Relaxed structures: amorphous W52B24Ta24

A learned potential made each cell by melting and quenching, and DFT then relaxed it at 0 K.

A cell of the glass, with its volume free (24 B, 24 Ta and 52 W atoms), relaxed in r2SCAN:
100
Lattice="11.2803 0 0 0 11.2803 0 0 0 11.2803" pbc="T T T"
Ta 2.385 7.644 0.119
Ta 10.981 1.249 0.437
W 5.114 1.48 0.388
W 7.99 1.567 0.48
B 6.218 5.703 0.536
Ta 10.574 8.008 0.624
Ta 2.386 4.926 0.982
W 10.66 3.83 1.064
B 0.344 5.924 1.217
B 3.339 0.345 1.285
W 1.475 10.183 1.272
W 9.425 10.403 1.363
W 7.674 3.931 1.483
W 4.917 4.029 1.482
Ta 7.404 8.215 1.47
W 2.081 2.224 1.595
Ta 4.48 6.951 1.672
W 4.671 9.837 1.658
B 6.556 2.124 2.262
Ta 9.574 6.024 2.434
W 1.211 7.412 2.587
B 11.036 9.217 2.619
Ta 6.904 11.035 2.635
W 6.747 5.95 2.803
W 9.047 1.856 2.89
B 11.273 2.471 2.865
W 4.542 1.602 3.089
B 3.244 3.624 3.128
W 0.91 4.601 3.238
W 11.158 0.201 3.339
B 9.997 3.883 3.329
W 2.692 11.176 3.383
B 1.193 9.587 3.537
W 8.945 8.625 3.572
B 8.855 11.015 3.814
W 5.917 3.704 3.998
Ta 3.6 5.751 4.028
W 5.929 8.234 4.009
W 3.21 8.607 3.953
W 1.845 2.238 4.326
B 8.252 6.537 4.364
B 1.363 6.504 4.6
W 4.979 10.727 4.701
W 8.239 4.305 4.828
W 10.427 5.862 4.989
W 11.214 8.437 4.991
Ta 7.472 1.485 5.072
B 5.269 1.782 5.194
B 3.514 1.088 5.342
Ta 10.724 2.799 5.326
B 4.407 7.279 5.461
W 7.503 10.079 5.566
W 9.813 0.308 5.728
W 6.279 6.069 5.693
Ta 1.187 10.8 5.737
W 3.917 3.34 5.78
W 1.621 4.758 6.023
W 8.307 7.716 6.209
Ta 2.316 7.55 6.485
B 3.487 11.152 6.644
Ta 4.832 9.043 6.76
W 5.595 0.733 7.123
B 0.637 8.921 7.072
W 2.118 1.88 7.169
Ta 6.263 3.777 7.209
W 4.145 5.747 7.245
B 7.949 0.135 7.421
W 10.915 6.795 7.396
Ta 8.649 2.408 7.464
Ta 9.864 9.7 7.625
B 2.593 3.867 7.903
W 11.208 3.964 7.851
Ta 8.719 5.289 7.987
W 2.118 10.229 8.161
B 3.594 0.678 8.261
B 8.718 7.684 8.342
Ta 11.21 1.15 8.37
W 6.967 9.546 8.411
W 6.495 6.76 8.463
W 2.001 5.809 8.791
W 4.255 2.637 8.984
Ta 3.758 8.037 9.064
W 0.779 8.12 9.235
W 6.78 1.377 9.31
B 9.901 7.113 9.529
W 4.69 10.573 9.599
W 9.056 0.15 9.708
Ta 9.469 3.145 9.976
Ta 1.386 3.203 10.089
W 6.836 3.985 10.121
W 8.689 8.84 10.244
Ta 4.421 5.284 10.256
W 11.163 5.542 10.286
B 2.442 9.693 10.326
W 0.133 10.329 10.312
W 2.522 0.779 10.358
W 5.752 7.971 10.777
Ta 8.44 6 11.044
B 3.548 3.078 11.103
W 6.769 10.49 11.197

A cell of the glass, with its volume free (24 B, 24 Ta and 52 W atoms), relaxed in r2SCAN:
100
Lattice="11.2724 0 0 0 11.2724 0 0 0 11.2724" pbc="T T T"
Ta 4.282 4.627 0.007
Ta 11.033 7.845 0.128
B 4.474 9.329 0.11
W 8.787 4.07 0.151
B 1.851 4.544 0.21
B 8.641 7.747 0.179
Ta 0.53 0.023 0.339
W 3.33 0.123 0.435
W 6.146 0.298 0.358
Ta 9.168 10.04 0.441
Ta 6.918 6.16 0.636
W 6.652 8.831 0.627
B 9.327 6.219 0.704
W 2.256 9.005 0.793
W 2.101 2.581 1.101
B 6.5 3.984 1.283
W 11.25 5.15 1.367
W 4.318 7.253 1.467
B 9.372 0.569 1.848
Ta 4.714 2.355 2.044
W 7.683 2.248 2.063
Ta 10.663 2.507 2.212
W 2.842 5.044 2.324
W 4.619 9.947 2.423
W 9.366 7.718 2.528
W 8.551 5.02 2.698
Ta 7.369 10.65 2.687
B 3.036 8.581 2.762
W 2.184 0.346 2.852
W 5.552 5.042 2.888
Ta 1.281 7.263 2.869
Ta 10.779 10.278 2.864
Ta 6.706 7.584 3.351
Ta 1.877 2.989 3.744
B 9.038 3.139 3.768
B 0.266 0.886 4.119
W 9.132 0.944 4.11
W 4.043 7.117 4.137
B 7.228 5.339 4.328
Ta 11.122 5.33 4.277
Ta 6.681 2.813 4.525
B 2.371 5.472 4.517
W 4.488 0.958 4.586
W 2.947 9.612 4.731
B 0.955 10.573 4.686
W 11.15 8.483 4.801
W 8.492 9.584 4.801
W 4.111 3.918 4.933
W 5.603 9.864 4.856
B 6.993 0.407 5.03
W 10.853 2.74 5.199
Ta 8.676 6.797 5.417
W 1.985 0.979 5.739
B 6.603 8.115 5.731
W 8.644 4.104 5.811
B 3.672 5.882 5.896
W 5.987 5.742 5.979
W 1.727 6.863 6.299
B 10.795 7.054 6.346
W 10.697 11.232 6.252
B 6.041 1.159 6.429
Ta 1.82 4.056 6.47
W 8.322 1.554 6.581
W 1.572 9.505 6.932
Ta 4.4 8.203 6.961
W 9.749 8.897 7.064
Ta 7.183 10.23 7.088
W 4.019 2.296 7.239
W 4.19 10.975 7.194
W 10.593 5.182 7.261
W 6.29 3.487 7.367
B 8.093 5.437 7.552
W 6.994 7.468 7.848
Ta 10.99 2.53 7.851
W 3.866 5.393 8.045
B 1.608 5.647 8.341
B 2.627 7.397 8.415
Ta 1.708 0.806 8.477
W 6.637 1.095 8.736
W 0.235 7.473 8.65
W 9.448 0.419 8.778
W 8.696 3.455 8.819
B 4.715 3.642 9.143
W 6.49 5.232 9.292
Ta 0.028 9.919 9.287
W 2.283 3.618 9.412
W 8.609 8.887 9.413
Ta 2.858 9.591 9.423
Ta 5.672 9.799 9.382
W 8.953 6.284 9.585
W 4.18 1.593 9.868
W 11.213 4.98 9.929
Ta 4.628 7.332 9.979
B 6.945 7.523 10.047
B 7.68 10.854 10.053
B 1.962 1.574 10.528
W 11.132 2.502 10.574
W 2.133 6.514 10.573
W 6.398 2.918 10.664
W 8.702 1.381 11.107

A cell of the glass, with its volume free (24 B, 24 Ta and 52 W atoms), relaxed in r2SCAN:
100
Lattice="11.3048 0 0 0 11.3048 0 0 0 11.3048" pbc="T T T"
B 7.018 9.826 0.138
W 3.188 0.501 0.296
W 2.909 6.519 0.301
W 8.816 7.965 0.396
W 5.461 2.223 0.462
W 5.097 5.134 0.614
Ta 2.473 3.411 0.696
W 7.854 3.931 1.047
B 8.91 1.897 1.083
W 10.565 9.628 1.488
W 5.244 10.625 1.458
Ta 2.126 9.434 1.618
W 0.896 5.329 1.823
W 1.102 1.09 1.855
B 4.362 3.501 1.876
W 9.447 5.891 1.909
W 7.103 1.349 2.291
Ta 10.53 3.237 2.317
B 2.45 7.188 2.337
W 4.549 8.132 2.316
Ta 7.612 9.444 2.263
Ta 6.786 6.452 2.386
W 0.358 7.593 2.91
Ta 9.509 0.36 3.01
W 4.002 1.664 2.958
W 6.133 3.664 3.071
Ta 3.749 5.401 3.057
B 1.88 1.202 3.808
Ta 0.674 10.494 3.814
W 1.854 3.563 3.887
W 3.378 10.564 3.939
B 1.542 5.946 4.137
B 8.466 6.126 4.076
W 5.962 10.673 4.062
B 4.987 6.907 4.2
B 5.804 1.67 4.265
W 10.635 5.365 4.342
W 2.56 8.107 4.377
Ta 9.751 8.633 4.363
B 8.13 10.27 4.448
W 7.097 7.996 4.489
Ta 11.206 2.058 5.037
W 7.775 1.235 5.222
B 6.489 3.088 5.178
Ta 8.595 3.87 5.24
W 4.318 3.129 5.289
B 1.109 4.929 5.595
Ta 6.122 5.411 5.572
W 3.239 5.838 5.715
W 4.948 8.504 5.733
W 2.545 0.996 5.815
W 9.836 11.063 5.802
Ta 0.503 7.167 6.116
W 8.908 6.621 6.255
W 5.175 0.327 6.392
W 0.983 10.024 6.387
B 3.387 10.179 6.378
W 7.755 9.441 6.547
W 1.975 3.371 6.843
B 10.112 8.697 6.758
W 10.766 4.473 7.201
B 4.763 6.671 7.169
B 4.002 2.139 7.294
W 9.224 2.103 7.342
W 6.404 2.814 7.376
Ta 2.908 8.177 7.476
W 4.072 4.487 7.853
W 6.811 7.027 7.923
Ta 0.414 1.262 8.063
W 8.341 4.638 8.141
W 5.191 9.542 8.152
W 7.493 0.436 8.313
Ta 9.804 10.383 8.392
Ta 2.892 11.3 8.481
Ta 1.416 5.969 8.626
W 0.655 8.888 8.718
W 9.827 7.215 8.761
B 10.23 3.176 9.067
B 9.741 1.071 9.399
W 1.252 3.535 9.402
W 4.455 6.684 9.436
B 6.101 1.961 9.541
W 3.835 2.356 9.536
W 7.737 9.003 9.488
B 2.331 7.634 9.648
W 5.969 4.202 9.673
W 8.174 2.588 10.06
B 3.522 4.67 10.119
Ta 5.613 11.152 10.136
B 10.127 9.179 10.318
B 1.688 1.594 10.383
W 10.287 4.99 10.466
Ta 3.342 9.314 10.472
Ta 7.578 6.037 10.565
Ta 0.483 10.923 10.614
B 1.173 5.219 10.922
W 10.751 2.155 11.142
Ta 0.405 7.529 11.14
W 5.789 8.089 11.246
Ta 8.802 11.147 11.194

A cell of the glass, with its volume free (24 B, 24 Ta and 52 W atoms), relaxed in r2SCAN:
100
Lattice="11.2793 0 0 0 11.2793 0 0 0 11.2793" pbc="T T T"
Ta 9.764 10.376 0.147
W 4.475 8.643 0.325
Ta 0.008 7.242 0.574
B 9.448 1.558 0.671
W 7.778 3.135 0.888
W 8.539 6.194 0.935
W 10.353 3.782 1.011
B 2.2 8.342 1.14
W 5.199 11.055 1.246
W 2.698 10.625 1.292
W 0.224 1.057 1.351
W 1.375 4.902 1.386
W 7.287 8.872 1.389
W 7.613 0.555 1.477
W 2.591 2.136 1.583
W 5.213 2.461 1.737
W 5.976 4.879 1.714
W 3.558 6.533 1.662
B 5.829 7.156 1.743
B 3.666 4.289 2.236
W 0.514 9.621 2.244
B 1.476 7.262 2.553
B 8.403 4.496 2.663
Ta 9.69 8.022 2.715
B 1.708 0.478 3.131
Ta 9.533 2.361 3.105
W 9.311 10.687 3.06
W 10.476 5.45 3.161
Ta 4.923 8.795 3.263
Ta 4.101 0.435 3.461
W 0.992 2.776 3.606
W 7.402 6.441 3.553
B 2.959 7.555 3.732
B 7.624 8.831 3.722
W 6.832 3.222 3.849
Ta 2.111 5.353 3.897
W 4.782 5.964 3.902
W 6.68 10.969 3.881
W 2.364 9.775 4.331
Ta 3.858 3.178 4.406
B 10.739 9.419 4.41
W 11.254 0.384 4.591
W 0.961 7.636 4.938
W 8.816 4.374 5.123
B 10.661 2.7 5.305
Ta 9.386 7.358 5.362
W 6.583 7.954 5.594
W 2.765 0.733 5.73
W 5.584 1.594 5.703
Ta 8.684 1.574 5.696
W 0.058 5.257 5.75
Ta 8.593 10.03 5.692
W 4.861 10.148 5.894
W 5.853 4.848 5.956
Ta 3.813 7.646 6.002
B 7.719 5.979 6.147
Ta 1.506 2.981 6.251
Ta 3.029 5.066 6.454
W 11.066 9.448 6.686
B 11.034 7.24 6.894
Ta 0.014 0.936 7.392
W 7.001 0.565 7.544
W 2.167 10.091 7.539
W 10.276 3.523 7.601
W 4.367 2.798 7.701
Ta 7.317 3.391 7.712
B 8.944 8.431 7.688
B 0.951 4.831 7.785
W 1.699 7.026 7.834
W 6.702 9.277 7.842
B 2.342 1.25 7.853
W 9.414 6 7.852
B 9.088 1.646 8.045
Ta 6.74 6.598 8.156
Ta 4.358 0.084 8.253
W 4.309 5.594 8.592
Ta 9.238 10.589 8.628
W 4.203 8.587 8.838
W 1.855 3.162 8.92
B 0.279 10.274 8.871
W 10.916 8.099 9.091
B 5.926 1.664 9.222
B 6.157 8.308 9.86
Ta 1.6 0.591 10.05
W 8.088 1.497 10.043
W 10.554 2.193 10.009
Ta 8.43 4.686 10.005
W 0.195 4.934 9.992
W 8.347 8.09 10.031
W 5.943 3.699 10.187
B 9.842 6.469 10.229
Ta 6.426 10.581 10.239
Ta 2.5 6.696 10.413
W 1.76 9.194 10.355
B 3.784 10.518 10.433
W 4.092 1.479 10.586
W 5.615 6.34 10.773
Ta 3.463 4.189 11.117
B 6.217 1.553 11.231
B 1.116 2.967 11.213

A cell of the glass, with its volume free (24 B, 24 Ta and 52 W atoms), relaxed in r2SCAN:
100
Lattice="11.2928 0 0 0 11.2928 0 0 0 11.2928" pbc="T T T"
B 5.676 6.433 0.232
W 3.272 2.262 0.319
W 7.842 7.404 0.311
Ta 4.611 10.955 0.524
W 10.608 2.219 0.581
B 3.164 9.072 0.639
W 1.816 0.029 0.831
B 1.269 3.554 0.795
W 7.771 0.518 0.953
W 9.137 5.071 1.129
W 0.94 8.713 1.132
W 1.012 5.8 1.208
W 3.445 6.795 1.175
W 5.597 2.12 1.485
B 10.048 8.728 1.464
W 10.482 11.06 1.526
W 5.511 8.342 1.691
B 1.475 2.327 1.992
Ta 6.365 4.967 2.118
W 8.054 9.305 2.171
W 8.788 2.713 2.547
Ta 3.264 3.97 2.522
W 10.265 6.89 2.611
B 1.54 7.403 2.79
W 11.253 4.001 2.866
B 1.154 10.616 2.888
B 7.066 1.491 3.011
Ta 3.112 9.301 3.034
Ta 3.115 0.936 3.053
Ta 5.889 10.943 3.18
B 8.99 4.748 3.479
W 8.827 0.233 3.567
W 0.117 1.209 3.618
B 0.93 5.897 3.554
Ta 7.752 6.884 3.624
B 1.683 2.793 3.703
W 10.765 9.4 3.785
Ta 3.522 6.489 3.853
W 5.31 2.51 4.079
B 5.149 4.74 4.097
W 5.705 8.591 4.401
W 1.163 7.52 5.088
W 9.758 3.04 5.233
Ta 7.292 4.279 5.204
Ta 10.164 5.79 5.181
W 7.259 1.209 5.283
W 1.396 4.495 5.286
Ta 8.276 9.289 5.333
Ta 1.434 10.583 5.339
W 2.798 2.126 5.517
B 6.434 10.358 5.629
Ta 4.408 11.156 5.56
Ta 5.49 6.434 5.817
Ta 9.909 0.282 6.023
W 4.126 4.248 5.999
W 3.491 8.553 5.996
B 2.844 6.225 6.104
W 10.503 8.723 6.48
W 0.698 1.698 6.929
B 8.927 4.718 6.925
Ta 7.995 6.8 6.861
W 5.483 2.014 6.964
W 5.871 8.772 7.469
W 1.507 8.617 7.618
B 9.215 10.22 7.632
W 7.255 11.113 7.632
W 2.641 0.256 7.698
W 10.809 3.78 7.725
Ta 8.259 2.576 7.777
W 6.179 4.32 7.891
W 1.916 4.866 7.943
Ta 10.862 6.481 8.012
W 3.894 6.702 8.037
B 3.591 8.899 8.397
W 11.257 10.678 8.404
Ta 3.612 2.702 8.668
W 8.745 8.437 8.795
Ta 4.794 10.841 8.844
B 4.358 4.884 9.076
W 6.382 6.599 9.319
Ta 8.718 5.247 9.407
B 0.003 8.565 9.358
Ta 9.133 0.662 9.57
W 1.051 1.939 9.729
B 9.762 2.964 9.664
B 3.123 0.727 10.036
Ta 6.161 1.556 9.974
W 2.151 9.982 9.954
Ta 1.973 7.243 10.076
W 0.02 4.58 10.28
W 4.652 8.417 10.319
B 4.249 6.189 10.352
W 6.93 9.844 10.379
B 11.29 0.141 10.637
W 2.613 4.609 10.569
W 9.72 9.669 10.818
W 10.44 7.074 10.857
W 5.242 4.148 10.95
W 7.924 3.104 11.09
B 7.165 5.302 11.194

A cell of the glass, with its volume free (24 B, 24 Ta and 52 W atoms), relaxed in r2SCAN:
100
Lattice="11.3076 0 0 0 11.3076 0 0 0 11.3076" pbc="T T T"
W 2.707 7.226 0.114
B 5.592 5.176 0.202
W 6.345 9.975 0.194
W 5.47 7.26 0.43
W 4.608 0.621 0.611
W 10.401 0.616 0.628
W 9.238 3.11 0.647
B 10.125 5.405 0.568
W 7.819 5.408 0.683
Ta 6.018 3.122 0.806
W 0.516 3.995 0.911
B 2.89 10.673 1.041
Ta 1.035 9.349 1.121
W 9.811 7.556 1.344
W 7.632 0.911 1.398
W 3.731 4.856 1.359
W 1.621 1.089 1.604
B 3.839 2.567 1.654
W 4.224 9.202 1.932
Ta 9.011 9.992 1.955
Ta 1.307 6.177 2.2
W 7.186 7.902 2.306
B 4.121 6.942 2.449
B 11.109 11.083 2.691
B 2.457 10.404 2.76
W 6.135 5.589 2.874
W 10.614 2.127 3.049
W 7.679 3.176 2.951
Ta 9.697 5.44 3.013
B 6.164 1.474 3.075
W 2.182 3.199 3.084
W 3.914 0.837 3.172
B 0.288 4.265 3.237
Ta 6.157 10.439 3.192
W 11.109 8.511 3.345
W 4.907 3.296 3.558
Ta 2.403 8.108 3.751
W 8.126 0.621 4.011
B 8.195 4.754 4.363
Ta 3.547 5.526 4.403
Ta 1.295 0.368 4.465
W 5.142 7.975 4.532
W 3.585 10.123 4.838
W 10.24 10.555 4.925
W 0.553 6.078 4.953
W 9.084 2.747 5.189
W 7.368 6.66 5.212
Ta 0.705 3.364 5.367
W 9.832 7.737 5.401
W 6.111 1.58 5.51
Ta 7.702 9.404 5.54
W 3.231 2.247 5.646
W 6.613 4.109 5.588
B 10.849 1.293 5.874
B 4.443 4.058 5.991
B 2.159 7.043 5.975
W 0.914 9.027 6.044
W 9.472 5.128 6.255
B 1.188 1.474 6.488
B 6.066 8.052 6.627
Ta 8.586 0.585 6.813
Ta 5.458 10.33 6.756
Ta 2.579 5.015 7.099
Ta 5.329 5.971 7.098
B 4.496 1.148 7.221
B 0.204 4.795 7.193
B 7.585 5.317 7.366
W 3.478 7.992 7.372
Ta 2.736 10.771 7.442
W 10.653 2.744 7.653
W 0.343 6.902 7.661
W 8.103 7.393 7.733
W 9.823 9.359 7.695
B 6.328 1.089 7.811
W 0.123 0.068 7.866
Ta 7.825 3.112 7.928
W 5.017 3.135 8.044
W 2.353 2.066 8.23
W 7.45 10.332 8.851
B 3.239 3.861 8.998
Ta 5.753 8.233 9
B 10.053 7.612 9.112
Ta 1.263 8.94 9.108
B 2.127 6.742 9.172
W 9.431 0.849 9.35
W 4.668 0.483 9.366
Ta 9.572 5.189 9.361
Ta 1.19 4.604 9.465
W 6.767 5.461 9.527
W 4.11 5.605 9.772
W 7.015 1.415 10.155
Ta 1.878 0.092 10.285
W 0.294 2.241 10.292
B 7.834 3.624 10.309
W 3.72 9.463 10.329
Ta 10.326 9.66 10.405
Ta 8.132 7.952 10.579
W 0.171 6.87 10.674
W 3.065 2.758 10.874
B 8.409 10.809 11.004
